Relaxed surfaces of Bi4O7 (P-1)

Miller indices refer to the conventional cell with roughly a = 6.8 Å, b = 7.1 Å, c = 7.8 Å, alpha = 72.6°, beta = 88.8°, gamma = 76.9°. A slab's termination, or an adsorbate's site, needn't be the most stable one. Unless it was free, the lattice is the bulk crystal's, which may come from another functional.

A (110) slab (16 Bi and 28 O atoms), relaxed in r2SCAN:
44
Lattice="7.8157 0 0 -1.9451 8.3236 0 0 0 24.9302" pbc="T T F"
Bi 5.933 2.359 7.347
O -0.12 3.299 7.935
O 4.219 3.321 7.948
Bi 6.049 7.516 8.57
O 5.899 0.803 8.774
O -0.133 6.076 8.84
Bi 1.889 7.154 8.775
O 4.513 6.043 8.873
O 2.244 0.342 9.049
O 2.099 4.966 9.726
Bi 0.099 4.19 9.806
Bi 4.11 4.244 9.814
O 6 3.397 10.093
O 5.777 7.981 10.611
O 2.378 7.79 10.731
O 0.542 2.428 10.827
Bi 5.994 1.142 10.902
O 3.653 2.48 10.875
Bi 2.124 1.003 11.072
O -0.16 5.24 11.577
O 4.371 5.146 11.721
Bi 2.252 6.274 12.455
Bi 5.992 6.394 12.475
O 3.873 7.522 13.209
O 0.589 7.428 13.354
Bi 0.25 3.341 13.858
Bi 4.195 3.203 14.028
O 1.832 1.917 14.103
O 6.537 1.864 14.055
O 5.866 4.878 14.199
O 2.468 4.688 14.319
O 4.189 0.948 14.837
Bi 6.08 0.1 15.116
Bi 2.275 0.154 15.125
O -1.67 7.703 15.204
O 0.13 4.003 15.881
O 0.562 6.592 16.09
O 3.732 6.625 16.057
O 4.29 3.542 16.156
Bi 6.356 5.514 16.155
Bi 2.196 5.153 16.36
O 2.494 1.045 16.995
O 5.971 1.024 16.982
Bi 4.257 1.985 17.583
